Relaxed structures: I41/amd Sn(110) on I4/mmm MoSi2(101)

1 cell of Sn(110) on 1 of MoSi2(101), with [001] along [010]; the film is strained by +2.3% and +0.4% in the plane and −0.9% along its normal. The learned potential PET-MAD placed the film on the substrate, for up to three pairs of terminations. DFT then relaxed up to 6 Å on each side of the interface, with the rest of the substrate held and the rest of the film rigid, and the same atoms of each slab alone.

The interface (Mo4Si8Sn6), relaxed in r2SCAN+rVV10:
18
Lattice="3.1979 0 0 1.599 4.2231 0 0 0 35.84" pbc="T T F"
Si 1.599 3.076 6.668
Mo 1.601 0.642 7.565
Si 3.2 2.41 8.471
Si 3.198 0.005 9.444
Mo 1.599 1.795 10.466
Si 3.198 3.598 11.436
Si 3.199 1.194 12.412
Mo 1.599 2.989 13.39
Si 1.598 0.563 14.399
Si 3.2 2.381 15.368
Mo 1.603 4.165 16.296
Si 1.6 1.668 17.186
Sn 1.656 3.626 19.16
Sn 3.066 1.692 21.115
Sn 3.34 3.95 23.094
Sn 1.219 1.902 25.141
Sn 2.022 4.011 27.25
Sn 2.808 1.895 29.197

The strained slab of I41/amd Sn(110) alone (Sn6), relaxed in r2SCAN+rVV10:
6
Lattice="3.1979 0 0 1.599 4.2231 0 0 0 24" pbc="T T F"
Sn 1.438 3.644 6.908
Sn 3.009 1.705 8.82
Sn 3.221 3.893 10.908
Sn 1.325 1.902 12.999
Sn 2.128 4.011 15.107
Sn 2.914 1.895 17.055
